Relaxed structures from a DFT study of these cases:
- the reaction [C6H5N]H* + Ru(EtCp)2 → [C6H5N]Ru(EtCp)* + EtCpH (Ru(EtCp)2 = bis(ethylcyclopentadienyl)ruthenium) at a full inhibitor layer of aniline (bound by aniline + OH* → C6H6N* + H2O; 4.2 per nm²), less one molecule per cell, on amorphous HfO2 with 6.7 OH per nm²
- bis(ethylcyclopentadienyl)ruthenium adsorbed on a full inhibitor layer of aniline (bound by aniline + OH* → C6H6N* + H2O; 4.2 per nm²), less one molecule per cell, on amorphous HfO2 with 6.7 OH per nm²
- the reaction O-H* + Ru(EtCp)2 → O-Ru(EtCp)* + EtCpH (Ru(EtCp)2 = bis(ethylcyclopentadienyl)ruthenium) at a full inhibitor layer of aniline (bound by aniline + OH* → C6H6N* + H2O; 4.2 per nm²), less one molecule per cell, on amorphous HfO2 with 6.7 OH per nm²
- the reaction O-H* + Ru(EtCp)2 → O-Ru(EtCp)* + EtCpH (Ru(EtCp)2 = bis(ethylcyclopentadienyl)ruthenium) at a full inhibitor layer of aniline (bound by aniline + OH* → C6H6N* + H2O; 4.2 per nm²) on amorphous HfO2 with 6.7 OH per nm²
- bis(ethylcyclopentadienyl)ruthenium adsorbed on a full inhibitor layer of aniline (bound by aniline + OH* → C6H6N* + H2O; 4.2 per nm²) on amorphous HfO2 with 6.7 OH per nm²
- the reaction [C6H6N]* + Ru(EtCp)2 → EtCp* + [C6H6N]Ru(EtCp) (Ru(EtCp)2 = bis(ethylcyclopentadienyl)ruthenium) at a full inhibitor layer of aniline (bound by aniline + OH* → C6H6N* + H2O; 4.2 per nm²) on amorphous HfO2 with 6.7 OH per nm²

They can include metastable forms and reference structures, such as a clean host or a free molecule. Learned potentials proposed many of the starting structures, and made any amorphous part.

A slab (C38H52Hf28N4O59Ru), relaxed in r2SCAN+rVV10 with the first 49 atoms held:
182
Lattice="11.0452 0 0 -0.3012 10.8186 0 0 0 35" pbc="T T F"
H 3.936 6.808 6
O 4.147 7.473 6.655
H 0.503 1.544 7.021
H 2.618 3.776 7.005
O 1.034 0.885 7.479
O 1.971 3.436 7.627
H 6.892 8.544 7.691
O 1.544 9.102 7.869
O 9.528 8.735 8.066
Hf 3.057 7.979 8.209
H 4.377 10.627 8.22
O 2.018 6.307 8.3
O 4.565 9.685 8.311
O 6.901 8.257 8.61
Hf -0.088 9.996 8.559
O 10.165 4.413 8.75
Hf 2.333 1.742 8.914
O 4.261 1.958 8.916
Hf 1.026 4.792 8.981
H 6.879 6.044 8.958
O 9.872 0.572 9.287
O 6.962 5.309 9.578
O 7.571 2.533 9.751
Hf 8.725 8.243 9.782
O 1.72 0.124 9.932
Hf 5.617 9.168 10.042
O 1.548 3.061 10.13
Hf 8.717 4.309 10.109
O 3.958 7.954 10.117
Hf 5.618 2.347 10.356
O 9.403 6.454 10.389
O 10.53 9.066 10.431
O 5.564 0.263 10.567
Hf 8.797 1.012 10.78
O 7.66 9.826 10.836
O 0.983 5.385 10.872
O 5.046 4.194 10.951
O 6.887 7.56 10.973
O 9.74 2.813 11.216
Hf 6.206 5.764 11.69
O 1.466 8.172 11.661
Hf 0.733 10.249 11.7
Hf -0.152 6.857 11.828
Hf 0.517 3.438 11.92
O 7.726 4.499 11.956
O 4.279 2.079 12.061
O 6.846 1.814 12.203
Hf 3.387 7.977 12.179
O 5.192 9.052 12.168
O 9.963 0.184 12.266
O 1 1.493 12.349
O 4.181 6.129 12.351
Hf 5.15 0.296 12.646
O 10.28 5.041 12.589
O 2.79 10.184 12.55
Hf 7.378 8.708 12.75
Hf 4.042 3.955 12.817
O 9.402 8.105 12.788
O 2.068 4.044 13.147
O 6.745 6.898 13.469
O 6.695 10.466 13.513
Hf 7.478 3.153 13.568
O 5.808 4.343 13.606
O 0.441 9.911 13.73
O 0.374 6.873 13.925
Hf 10.781 1.075 13.99
O -0.054 3.159 14.195
O 8.852 1.754 14.303
O 2.981 8.101 14.264
O 4.451 0.024 14.562
Hf 10.227 5.151 14.572
Hf 10.144 8.612 14.738
O 3.864 2.815 14.778
O 8.277 4.709 14.819
Hf 2.227 10.071 14.781
O 6.49 1.908 14.94
O 7.941 8.76 14.854
H 5.681 4.961 14.985
O 1.58 1.239 15.075
Hf 1.874 3.365 15.097
Hf 7.901 0.158 15.178
O 3.215 5.236 15.195
Hf 7.45 6.669 15.353
Hf 1.885 6.801 15.41
O 9.623 10.54 15.376
O 9.464 6.834 15.613
O 0.738 5.03 15.809
Hf 4.845 1.496 15.895
O 5.8 5.395 15.905
O 0.944 8.625 15.876
O 6.5 0.165 16.707
H 7.494 3.543 16.656
N 3.097 10.711 16.863
Hf 4.159 4.874 17.019
O 2.553 3.484 17.143
N 6.722 7.544 17.144
H 3.835 10.051 17.116
H 0.867 0.707 17.197
H 9.201 8.512 17.249
O 2.788 6.537 17.306
H 5.742 7.372 17.332
H 6.257 10.436 17.506
N 5.099 2.874 17.672
C 7.526 3.258 17.697
H 2.298 2.796 17.777
H 9.628 3.629 17.875
C 2.811 0.376 18.049
C 8.527 8.924 17.985
C 1.484 0.824 18.079
H 10.328 6.426 18.053
C 7.211 8.439 18.061
H 2.46 6.804 18.18
H 4.413 2.562 18.362
C 6.353 2.877 18.352
C 8.727 3.31 18.391
H 5.967 6.049 18.629
H 1.668 8.885 18.55
H 10.01 10.229 18.749
H 1.127 4.644 18.819
N 5.062 5.615 18.793
C 9.001 9.862 18.882
C 10.478 6.07 19.063
C 6.408 8.925 19.119
H 4.586 0.107 19.237
C 3.564 0.477 19.231
C 0.959 1.405 19.231
H 10.977 1.749 19.219
H 5.393 8.549 19.22
C 0.427 5.133 19.48
C 1.731 8.696 19.612
C 6.419 2.519 19.699
C 8.778 2.996 19.746
H 3.577 7.416 19.847
H 3.014 4.319 19.908
C 8.212 10.313 19.934
C 6.914 9.827 20.047
C 4.975 5.205 20.103
H 5.514 2.245 20.225
C 9.713 6.44 20.208
H 8.908 7.16 20.213
H 9.703 3.093 20.297
C 2.724 7.913 20.29
C 3.026 1.031 20.381
C 1.723 1.518 20.385
C 7.619 2.593 20.389
H -0.052 9.785 20.432
Ru 0.738 7.021 20.516
H 8.896 0.219 20.639
C 3.86 4.485 20.57
C 0.813 9.169 20.599
H 6.88 6.016 20.686
C 0.273 4.93 20.889
H 6.277 10.162 20.86
C 6.01 5.461 21.024
H 3.63 1.085 21.279
H 1.296 1.949 21.282
C 10.224 5.735 21.346
H 7.634 2.353 21.446
H 0.867 4.275 21.509
C 2.415 7.895 21.688
C 3.825 3.983 21.862
C 1.231 8.672 21.866
H 2.958 3.422 22.191
C 5.961 4.961 22.313
H 3.979 6.629 22.343
H 8.076 7.211 22.453
C 4.877 4.199 22.744
C 9.668 5.752 22.734
H 8.978 4.903 22.832
C 3.243 7.301 22.779
H 0.743 8.865 22.809
H 6.78 5.166 22.992
H 9.608 7.898 22.985
C 8.941 7.041 23.097
H 3.811 8.113 23.252
H 10.48 5.568 23.443
H 1.908 5.725 23.393
H 4.84 3.811 23.755
C 2.437 6.567 23.843
H 8.584 7.011 24.128
H 1.694 7.218 24.311
H 3.091 6.183 24.628

A slab (C38H52Hf28N4O59Ru), relaxed in r2SCAN+rVV10 with the first 49 atoms held:
182
Lattice="11.0452 0 0 -0.3012 10.8186 0 0 0 35" pbc="T T F"
H 3.936 6.808 6
O 4.147 7.473 6.655
H 0.503 1.544 7.021
H 2.618 3.776 7.005
O 1.034 0.885 7.479
O 1.971 3.436 7.627
H 6.892 8.544 7.691
O 1.544 9.102 7.869
O 9.528 8.735 8.066
Hf 3.057 7.979 8.209
H 4.377 10.627 8.22
O 2.018 6.307 8.3
O 4.565 9.685 8.311
O 6.901 8.257 8.61
Hf -0.088 9.996 8.559
O 10.165 4.413 8.75
Hf 2.333 1.742 8.914
O 4.261 1.958 8.916
Hf 1.026 4.792 8.981
H 6.879 6.044 8.958
O 9.872 0.572 9.287
O 6.962 5.309 9.578
O 7.571 2.533 9.751
Hf 8.725 8.243 9.782
O 1.72 0.124 9.932
Hf 5.617 9.168 10.042
O 1.548 3.061 10.13
Hf 8.717 4.309 10.109
O 3.958 7.954 10.117
Hf 5.618 2.347 10.356
O 9.403 6.454 10.389
O 10.53 9.066 10.431
O 5.564 0.263 10.567
Hf 8.797 1.012 10.78
O 7.66 9.826 10.836
O 0.983 5.385 10.872
O 5.046 4.194 10.951
O 6.887 7.56 10.973
O 9.74 2.813 11.216
Hf 6.206 5.764 11.69
O 1.466 8.172 11.661
Hf 0.733 10.249 11.7
Hf -0.152 6.857 11.828
Hf 0.517 3.438 11.92
O 7.726 4.499 11.956
O 4.279 2.079 12.061
O 6.846 1.814 12.203
Hf 3.387 7.977 12.179
O 5.192 9.052 12.168
O 9.965 0.187 12.263
O 1 1.493 12.351
O 4.178 6.127 12.353
Hf 5.153 0.296 12.648
O 10.284 5.038 12.593
O 2.79 10.193 12.552
Hf 4.044 3.953 12.817
O 9.397 8.109 12.802
Hf 7.372 8.69 12.762
O 2.069 4.027 13.144
O 6.749 6.887 13.478
O 6.699 10.459 13.514
Hf 7.482 3.153 13.566
O 5.81 4.337 13.61
O 0.438 9.91 13.729
O 0.387 6.871 13.908
Hf 10.777 1.071 13.986
O -0.05 3.156 14.209
O 2.984 8.112 14.243
O 8.852 1.755 14.303
O 4.454 0.037 14.566
Hf 10.245 5.151 14.578
Hf 10.14 8.616 14.75
O 3.873 2.818 14.79
O 8.294 4.707 14.817
Hf 2.227 10.091 14.776
O 6.491 1.91 14.947
O 7.919 8.744 14.894
H 5.728 4.942 14.974
O 1.58 1.227 15.075
Hf 1.875 3.359 15.099
Hf 7.895 0.158 15.177
O 3.184 5.214 15.171
Hf 7.479 6.657 15.388
Hf 1.899 6.828 15.372
O 9.615 10.538 15.37
O 9.495 6.829 15.601
O 0.756 5.037 15.83
Hf 4.847 1.502 15.916
O 5.836 5.379 15.901
O 0.947 8.623 15.869
H 7.609 3.459 16.601
O 6.509 0.165 16.711
N 3.106 10.685 16.865
Hf 4.159 4.897 16.954
O 2.625 3.42 17.115
O 3.071 6.75 17.129
H 3.852 10.018 17.076
H 0.903 0.739 17.235
N 6.919 7.36 17.31
H 9.397 8.307 17.424
H 6.268 10.419 17.502
N 5.21 2.905 17.658
C 7.626 3.331 17.673
H 6.047 6.995 17.682
H 9.703 3.829 17.833
H 2.197 3.037 17.89
H 3.066 7.28 17.934
C 8.688 8.854 18.034
C 2.82 0.275 18.081
C 1.513 0.782 18.128
C 7.361 8.393 18.102
C 6.446 3.009 18.347
H 4.515 2.633 18.355
C 8.804 3.545 18.375
H 10.161 10.219 18.735
C 9.126 9.913 18.811
N 4.592 5.408 18.944
C 6.507 9.041 19.025
H 5.49 8.676 19.142
H 5.431 4.878 19.186
C 3.563 0.278 19.274
C 1.011 1.347 19.297
H -0.001 1.741 19.298
H 4.265 10.682 19.271
H 2.306 6.746 19.5
C 6.492 2.875 19.742
H 10.733 7.447 19.701
C 8.268 10.557 19.697
C 8.838 3.441 19.762
C 6.962 10.095 19.812
C 4.374 6.315 19.967
C 3.163 7.016 20.11
H 8.911 0.58 20.285
H 5.582 2.623 20.28
H 9.748 3.66 20.308
C 3.047 0.823 20.443
C 7.675 3.095 20.438
C 1.775 1.387 20.46
C 10.346 6.864 20.524
H 8.176 7.402 20.511
H 6.282 10.56 20.518
H 6.315 6.014 20.832
C 5.384 6.566 20.914
C 8.984 6.839 20.952
C 3.011 7.984 21.097
H 2.06 8.496 21.18
H 3.649 0.807 21.345
H 1.108 5.809 21.316
H 1.376 1.826 21.367
C 0.047 5.996 21.377
H 7.681 3.011 21.519
C 5.221 7.521 21.902
C 4.041 8.258 21.989
C 8.897 5.953 22.072
H 0.726 10.036 22.105
C 10.201 5.42 22.339
H 9.111 10.281 22.41
H 7.998 5.709 22.621
Ru 10.216 7.599 22.579
H 6.034 7.705 22.598
H 1.587 4.036 22.808
H 3.917 9.014 22.755
C 0.131 9.539 22.856
H 10.239 3.39 22.961
C 9.766 9.683 23.025
C 10.553 4.371 23.347
C 0.995 4.321 23.68
C 0.602 8.631 23.855
H 1.35 5.3 24.008
H 1.625 8.309 23.991
C 9.371 8.871 24.131
H 9.97 4.531 24.258
H 1.194 3.595 24.469
H 8.364 8.764 24.505
C 10.532 8.213 24.654
H 8.821 6.179 25.358
H 0.288 6.542 25.686
C 10.588 7.324 25.858
C 9.247 6.697 26.219
H 8.529 7.454 26.538
H -0.091 7.908 26.712
H 9.357 5.982 27.035

A slab (C38H52Hf28N4O59Ru), relaxed in r2SCAN+rVV10 with the first 49 atoms held:
182
Lattice="11.0452 0 0 -0.3012 10.8186 0 0 0 35" pbc="T T F"
H 3.936 6.808 6
O 4.147 7.473 6.655
H 0.503 1.544 7.021
H 2.618 3.776 7.005
O 1.034 0.885 7.479
O 1.971 3.436 7.627
H 6.892 8.544 7.691
O 1.544 9.102 7.869
O 9.528 8.735 8.066
Hf 3.057 7.979 8.209
H 4.377 10.627 8.22
O 2.018 6.307 8.3
O 4.565 9.685 8.311
O 6.901 8.257 8.61
Hf -0.088 9.996 8.559
O 10.165 4.413 8.75
Hf 2.333 1.742 8.914
O 4.261 1.958 8.916
Hf 1.026 4.792 8.981
H 6.879 6.044 8.958
O 9.872 0.572 9.287
O 6.962 5.309 9.578
O 7.571 2.533 9.751
Hf 8.725 8.243 9.782
O 1.72 0.124 9.932
Hf 5.617 9.168 10.042
O 1.548 3.061 10.13
Hf 8.717 4.309 10.109
O 3.958 7.954 10.117
Hf 5.618 2.347 10.356
O 9.403 6.454 10.389
O 10.53 9.066 10.431
O 5.564 0.263 10.567
Hf 8.797 1.012 10.78
O 7.66 9.826 10.836
O 0.983 5.385 10.872
O 5.046 4.194 10.951
O 6.887 7.56 10.973
O 9.74 2.813 11.216
Hf 6.206 5.764 11.69
O 1.466 8.172 11.661
Hf 0.733 10.249 11.7
Hf -0.152 6.857 11.828
Hf 0.517 3.438 11.92
O 7.726 4.499 11.956
O 4.279 2.079 12.061
O 6.846 1.814 12.203
Hf 3.387 7.977 12.179
O 5.192 9.052 12.168
O 9.966 0.186 12.262
O 1 1.493 12.351
O 4.178 6.127 12.353
Hf 5.152 0.296 12.648
O 10.284 5.038 12.592
O 2.79 10.193 12.552
Hf 4.044 3.953 12.817
O 9.397 8.109 12.802
Hf 7.372 8.69 12.762
O 2.07 4.026 13.142
O 6.751 6.886 13.478
O 6.699 10.459 13.514
Hf 7.483 3.154 13.567
O 5.811 4.338 13.608
O 0.438 9.91 13.729
O 0.387 6.871 13.908
Hf 10.778 1.071 13.986
O -0.049 3.157 14.208
O 2.986 8.112 14.243
O 8.853 1.755 14.3
O 4.455 0.039 14.567
Hf 10.246 5.151 14.578
O 3.876 2.819 14.791
O 8.296 4.706 14.82
Hf 10.141 8.615 14.75
Hf 2.228 10.091 14.776
O 7.919 8.743 14.895
O 6.495 1.913 14.952
H 5.731 4.939 14.972
O 1.58 1.228 15.073
Hf 1.875 3.358 15.097
Hf 7.895 0.16 15.176
O 3.184 5.212 15.166
Hf 7.481 6.655 15.388
Hf 1.899 6.828 15.372
O 9.615 10.538 15.37
O 9.496 6.829 15.603
O 0.756 5.036 15.83
Hf 4.85 1.502 15.919
O 5.839 5.375 15.899
O 0.948 8.624 15.868
H 7.626 3.455 16.643
O 6.508 0.164 16.707
Hf 4.161 4.891 16.948
N 3.103 10.69 16.865
O 2.624 3.416 17.112
O 3.063 6.74 17.13
H 3.845 10.016 17.07
H 0.911 0.784 17.237
N 6.919 7.351 17.311
H 9.393 8.318 17.451
H 6.259 10.414 17.495
N 5.211 2.896 17.666
C 7.624 3.349 17.718
H 6.045 6.985 17.675
H 2.208 3.009 17.883
H 9.685 3.894 17.913
H 3.035 7.248 17.951
C 8.67 8.862 18.048
C 2.812 0.258 18.086
C 1.514 0.787 18.137
C 7.346 8.39 18.102
H 4.508 2.63 18.357
C 6.434 3.02 18.375
C 8.781 3.604 18.442
C 9.087 9.933 18.821
H 10.121 10.247 18.757
N 4.586 5.403 18.935
C 6.475 9.038 19.007
H 5.461 8.662 19.114
H 5.448 4.916 19.184
C 3.542 0.21 19.285
C 1.009 1.32 19.32
H 0.005 1.735 19.325
H 4.237 10.599 19.276
H 2.197 6.534 19.473
C 8.21 10.581 19.685
C 6.454 2.911 19.773
C 8.787 3.532 19.832
C 6.906 10.108 19.785
H 10.788 7.456 19.931
C 4.287 6.277 19.965
C 3.018 6.867 20.102
H 8.834 0.614 20.27
H 5.538 2.653 20.297
H 9.679 3.781 20.395
C 3.023 0.721 20.467
C 1.76 1.304 20.492
C 7.617 3.173 20.49
H 6.212 10.58 20.473
H 8.205 7.768 20.601
H 6.24 6.134 20.848
C 10.289 6.964 20.754
C 5.261 6.598 20.928
C 8.915 7.131 21.106
C 2.772 7.804 21.099
H 1.781 8.234 21.178
H 3.617 0.665 21.373
H 1.359 1.716 21.41
H 7.598 3.114 21.573
H 0.861 5.727 21.7
C 10.874 6.05 21.686
C 4.997 7.507 21.937
C 3.758 8.142 22.017
C 8.654 6.314 22.249
H 1.131 9.885 22.367
H 9.601 10.624 22.361
C 9.864 5.638 22.616
H 7.171 9.561 22.569
H 5.771 7.737 22.661
H 7.707 6.223 22.76
Ru 10.157 7.8 22.765
H 3.558 8.865 22.799
C 0.382 9.547 23.067
C 10.059 9.956 23.075
H 9.972 3.609 23.222
H 7.721 0.33 23.29
C 7.1 10.125 23.5
C 10.035 4.605 23.686
H 6.053 10.161 23.805
H 0.002 4.681 24.093
C 0.575 8.629 24.145
C 9.392 9.298 24.159
H 7.998 4.519 24.437
H 1.499 8.131 24.399
C 7.967 9.491 24.58
C 9.009 4.694 24.808
C 10.367 8.477 24.817
H 7.55 8.524 24.879
H 9.029 5.684 25.267
H 7.947 10.12 25.479
H 9.21 3.95 25.581
H 10.182 7.857 25.682

A slab (C38H52Hf28N4O59Ru), relaxed in r2SCAN+rVV10 with the first 49 atoms held:
182
Lattice="11.0452 0 0 -0.3012 10.8186 0 0 0 35" pbc="T T F"
H 3.936 6.808 6
O 4.147 7.473 6.655
H 0.503 1.544 7.021
H 2.618 3.776 7.005
O 1.034 0.885 7.479
O 1.971 3.436 7.627
H 6.892 8.544 7.691
O 1.544 9.102 7.869
O 9.528 8.735 8.066
Hf 3.057 7.979 8.209
H 4.377 10.627 8.22
O 2.018 6.307 8.3
O 4.565 9.685 8.311
O 6.901 8.257 8.61
Hf -0.088 9.996 8.559
O 10.165 4.413 8.75
Hf 2.333 1.742 8.914
O 4.261 1.958 8.916
Hf 1.026 4.792 8.981
H 6.879 6.044 8.958
O 9.872 0.572 9.287
O 6.962 5.309 9.578
O 7.571 2.533 9.751
Hf 8.725 8.243 9.782
O 1.72 0.124 9.932
Hf 5.617 9.168 10.042
O 1.548 3.061 10.13
Hf 8.717 4.309 10.109
O 3.958 7.954 10.117
Hf 5.618 2.347 10.356
O 9.403 6.454 10.389
O 10.53 9.066 10.431
O 5.564 0.263 10.567
Hf 8.797 1.012 10.78
O 7.66 9.826 10.836
O 0.983 5.385 10.872
O 5.046 4.194 10.951
O 6.887 7.56 10.973
O 9.74 2.813 11.216
Hf 6.206 5.764 11.69
O 1.466 8.172 11.661
Hf 0.733 10.249 11.7
Hf -0.152 6.857 11.828
Hf 0.517 3.438 11.92
O 7.726 4.499 11.956
O 4.279 2.079 12.061
O 6.846 1.814 12.203
Hf 3.387 7.977 12.179
O 5.192 9.052 12.168
O 9.96 0.179 12.267
O 4.188 6.134 12.345
O 1.003 1.485 12.352
Hf 5.145 0.298 12.647
O 10.271 5.04 12.575
O 2.793 10.176 12.559
Hf 7.376 8.707 12.747
Hf 4.047 3.965 12.818
O 9.4 8.106 12.781
O 2.071 4.032 13.118
O 6.751 6.897 13.466
O 6.69 10.466 13.513
Hf 7.476 3.16 13.567
O 5.814 4.347 13.612
O 0.447 9.91 13.729
O 0.374 6.873 13.93
Hf 10.772 1.068 13.986
O -0.064 3.155 14.162
O 8.847 1.754 14.313
O 2.974 8.099 14.293
O 4.447 0.03 14.571
Hf 10.237 5.157 14.551
O 3.862 2.802 14.743
Hf 10.151 8.605 14.726
O 8.285 4.709 14.83
Hf 2.232 10.042 14.78
O 6.487 1.915 14.948
O 7.94 8.757 14.853
Hf 1.867 3.33 15.05
H 5.686 5 15.005
O 1.556 1.237 15.095
O 3.228 5.239 15.11
Hf 7.898 0.153 15.173
Hf 7.462 6.667 15.354
O 9.619 10.536 15.368
Hf 1.901 6.787 15.504
O 9.477 6.832 15.607
O 0.752 4.999 15.78
Hf 4.837 1.512 15.891
O 5.795 5.449 15.914
O 0.929 8.63 15.888
O 6.507 0.17 16.714
H 7.517 3.205 16.712
N 3.112 10.698 16.88
Hf 4.068 4.94 16.954
O 2.552 3.428 17.072
H 3.871 10.048 17.097
N 6.88 7.544 17.206
H 9.36 8.542 17.25
H 0.915 0.72 17.316
O 2.74 6.438 17.364
H 10.376 6.376 17.509
H 5.925 7.321 17.467
H 6.277 10.445 17.514
H 2.33 2.73 17.707
N 5.049 2.894 17.686
C 7.483 3.089 17.787
H 9.59 3.242 17.998
H 0.523 4.005 18.029
C 8.686 8.976 17.974
C 2.884 0.353 18.089
C 7.376 8.473 18.079
C 1.564 0.824 18.178
H 4.326 2.62 18.351
C 6.253 2.923 18.427
H 1.312 8.793 18.36
C 8.652 3.129 18.525
C 10.709 6.02 18.472
H 6.169 5.843 18.552
N 5.176 5.667 18.671
H 10.168 10.318 18.685
C 0.257 4.749 18.756
C 9.157 9.957 18.828
H 3.708 7.938 18.997
C 6.586 8.993 19.134
H 4.713 0.088 19.196
C 3.69 0.451 19.238
Ru 1.613 6.327 19.302
H 5.584 8.599 19.273
C 1.097 1.41 19.354
H 0.069 1.757 19.392
C 1.637 8.553 19.367
H 3.015 4.508 19.664
C 10.569 6.715 19.71
C 2.911 8.076 19.717
C 6.236 2.814 19.822
H 10.135 7.696 19.813
C 8.63 3.043 19.914
C 8.369 10.456 19.86
C 4.849 5.615 19.974
C 7.08 9.954 20.007
C 0.496 4.708 20.153
H 5.285 2.729 20.333
C 3.212 1.024 20.405
C 3.59 5.096 20.389
H 9.042 0.409 20.52
C 1.916 1.525 20.469
H 9.547 3.106 20.487
C 7.41 2.884 20.556
C 1.038 9.14 20.572
H 0.042 9.558 20.61
H 0.979 3.893 20.669
H 6.721 6.413 20.688
C 0.047 5.922 20.777
H 6.444 10.322 20.806
C 5.755 6.022 20.99
C 3.177 8.444 21.157
H 4.013 9.158 21.217
H 3.859 1.081 21.274
H 1.545 1.952 21.393
H 7.364 2.827 21.639
C 1.896 9.084 21.604
C 3.311 4.94 21.756
H 3.462 7.604 21.798
H 2.38 4.478 22.058
H 8.987 7.115 22.14
C -0.09 6.203 22.238
C 5.441 5.884 22.32
H 8.946 5.371 22.391
H 0.412 7.142 22.481
H 0.336 0.094 22.622
C 4.209 5.34 22.724
C 9.483 6.287 22.653
H 0.414 5.418 22.808
C 1.679 9.552 23.001
H 6.165 6.191 23.069
H 10.571 9.301 23.111
H 2.418 10.334 23.229
C 0.277 10.076 23.28
H 9.387 6.449 23.728
H 1.919 8.734 23.694
H 3.978 5.22 23.775
H 0.184 10.418 24.312

A slab (C31H42Hf28N4O59Ru), relaxed in r2SCAN+rVV10 with the first 49 atoms held:
165
Lattice="11.0452 0 0 -0.3012 10.8186 0 0 0 35" pbc="T T F"
H 3.936 6.808 6
O 4.147 7.473 6.655
H 0.503 1.544 7.021
H 2.618 3.776 7.005
O 1.034 0.885 7.479
O 1.971 3.436 7.627
H 6.892 8.544 7.691
O 1.544 9.102 7.869
O 9.528 8.735 8.066
Hf 3.057 7.979 8.209
H 4.377 10.627 8.22
O 2.018 6.307 8.3
O 4.565 9.685 8.311
O 6.901 8.257 8.61
Hf -0.088 9.996 8.559
O 10.165 4.413 8.75
Hf 2.333 1.742 8.914
O 4.261 1.958 8.916
Hf 1.026 4.792 8.981
H 6.879 6.044 8.958
O 9.872 0.572 9.287
O 6.962 5.309 9.578
O 7.571 2.533 9.751
Hf 8.725 8.243 9.782
O 1.72 0.124 9.932
Hf 5.617 9.168 10.042
O 1.548 3.061 10.13
Hf 8.717 4.309 10.109
O 3.958 7.954 10.117
Hf 5.618 2.347 10.356
O 9.403 6.454 10.389
O 10.53 9.066 10.431
O 5.564 0.263 10.567
Hf 8.797 1.012 10.78
O 7.66 9.826 10.836
O 0.983 5.385 10.872
O 5.046 4.194 10.951
O 6.887 7.56 10.973
O 9.74 2.813 11.216
Hf 6.206 5.764 11.69
O 1.466 8.172 11.661
Hf 0.733 10.249 11.7
Hf -0.152 6.857 11.828
Hf 0.517 3.438 11.92
O 7.726 4.499 11.956
O 4.279 2.079 12.061
O 6.846 1.814 12.203
Hf 3.387 7.977 12.179
O 5.192 9.052 12.168
O 9.937 0.17 12.277
O 0.977 1.475 12.333
O 4.184 6.123 12.333
O 2.795 10.177 12.542
Hf 5.147 0.297 12.644
O 10.285 5.037 12.586
Hf 7.386 8.712 12.742
Hf 4.042 3.989 12.813
O 9.404 8.094 12.785
O 2.08 3.937 13.127
O 6.752 6.901 13.462
O 6.688 10.462 13.516
Hf 7.497 3.144 13.569
O 5.818 4.321 13.595
O 0.441 9.907 13.723
O 0.378 6.863 13.934
Hf 10.776 1.061 13.982
O -0.072 3.152 14.185
O 8.854 1.74 14.308
O 2.992 8.108 14.276
O 4.438 0.056 14.558
Hf 10.244 5.157 14.57
Hf 10.166 8.6 14.737
O 8.296 4.71 14.81
O 7.958 8.767 14.848
Hf 2.234 10.05 14.772
H 5.775 4.941 14.889
O 1.585 1.231 15.04
O 6.5 1.91 14.959
O 3.892 2.883 14.973
O 3.218 5.263 14.978
Hf 1.858 3.319 15.086
Hf 7.909 0.147 15.172
Hf 7.463 6.693 15.346
O 9.632 10.532 15.396
Hf 1.931 6.787 15.474
O 9.477 6.838 15.637
O 0.752 5 15.821
O 5.852 5.39 15.821
Hf 4.878 1.452 15.948
O 0.945 8.625 15.867
O 6.528 0.163 16.724
H 7.479 3.363 16.735
Hf 4.151 4.829 16.788
N 3.057 10.675 16.863
H 0.718 0.358 17.087
O 2.472 3.487 17.137
N 6.647 7.588 17.083
H 5.673 7.331 17.206
H 3.762 9.997 17.164
O 2.884 6.395 17.265
H 6.238 10.381 17.488
H 1.742 3.906 17.617
H 10.531 6.863 17.585
H 9.087 8.557 17.556
N 5.043 2.846 17.698
C 7.462 3.18 17.801
C 2.663 0.318 18.007
C 1.294 0.609 17.967
H 9.569 3.455 18.009
C 7.005 8.443 18.092
C 8.327 8.905 18.243
H 4.287 2.619 18.345
C 6.246 2.907 18.438
C 8.638 3.246 18.532
H 6.091 5.922 18.528
H 0.926 8.955 18.539
N 5.135 5.589 18.571
C -0.077 6.955 18.568
C 0.668 1.22 19.046
H 10.654 1.439 18.984
H 5.027 8.545 18.952
C 6.051 8.904 19.031
Ru 1.872 6.343 19.101
C 0.667 8.058 19.083
C 3.353 0.58 19.202
H 4.41 0.333 19.263
C 8.679 9.739 19.291
H 2.976 4.252 19.395
H 9.714 10.046 19.387
H 10.421 4.995 19.513
C -0.139 5.954 19.6
C 6.247 2.723 19.825
C 4.659 5.571 19.823
C 8.634 3.056 19.911
C 3.411 4.942 20.13
C 6.42 9.743 20.076
C 1.375 1.528 20.203
C 7.735 10.17 20.218
C 2.72 1.181 20.282
H 5.306 2.551 20.337
C 1.059 7.742 20.443
H 9.554 3.107 20.483
C 7.427 2.804 20.55
H 6.312 6.645 20.712
C 0.511 6.462 20.762
H 2.476 9.276 20.794
H 5.666 10.059 20.791
C 5.38 6.131 20.921
H 8.32 0.009 21.028
H 0.877 1.996 21.045
H 3.282 1.383 21.188
C 1.842 8.601 21.374
C 3.035 4.736 21.477
H 7.397 2.672 21.626
H 2.146 4.148 21.671
H 0.634 5.952 21.705
H 0.239 10.031 21.698
H 2.502 7.967 21.976
C 4.943 5.98 22.211
C 0.918 9.412 22.287
C 3.765 5.262 22.513
H 0.316 8.752 22.914
H 1.496 10.071 22.938
H 5.531 6.402 23.018
H 3.455 5.124 23.541
